Relaxed structures: Fm-3m Al(110) on P-6m2 InSe(0001)

5 cells of Al(110) on 4 of InSe(0001), with [001] along [11-20]; the film is strained by +1.2% and −0.8% in the plane and +0.0% along its normal. The learned potential PET-MAD placed the film on the substrate, for up to three pairs of terminations. DFT then relaxed up to 6 Å on each side of the interface, with the rest of the substrate held and the rest of the film rigid, and the same atoms of each slab alone.

The strained slab of Fm-3m Al(110) alone (Al45), relaxed in r2SCAN+rVV10:
45
Lattice="4.026 0 0 0 13.9464 0 0 0 25.6" pbc="T T F"
Al 0.391 2.563 7.134
Al 0.391 5.352 7.134
Al 0.391 8.141 7.134
Al 0.391 10.931 7.134
Al 0.391 13.72 7.134
Al 2.404 1.169 8.446
Al 2.404 3.958 8.446
Al 2.404 6.747 8.446
Al 2.404 9.536 8.446
Al 2.404 12.326 8.446
Al 0.391 2.564 9.93
Al 0.391 5.354 9.93
Al 0.391 8.143 9.93
Al 0.391 10.932 9.93
Al 0.391 13.721 9.93
Al 2.404 1.171 11.335
Al 2.404 3.96 11.335
Al 2.404 6.749 11.335
Al 2.404 9.538 11.335
Al 2.404 12.328 11.335
Al 0.391 2.567 12.794
Al 0.391 5.356 12.794
Al 0.391 8.145 12.794
Al 0.391 10.935 12.794
Al 0.391 13.724 12.794
Al 2.402 1.169 14.232
Al 2.402 3.958 14.232
Al 2.402 6.748 14.232
Al 2.402 9.537 14.232
Al 2.402 12.326 14.232
Al 0.391 2.562 15.599
Al 0.391 5.351 15.599
Al 0.391 8.14 15.599
Al 0.391 10.93 15.599
Al 0.391 13.719 15.599
Al 2.404 1.161 17.068
Al 2.404 3.95 17.068
Al 2.404 6.739 17.068
Al 2.404 9.528 17.068
Al 2.404 12.318 17.068
Al 0.39 2.553 18.376
Al 0.39 5.342 18.376
Al 0.39 8.131 18.376
Al 0.39 10.921 18.376
Al 0.39 13.71 18.376
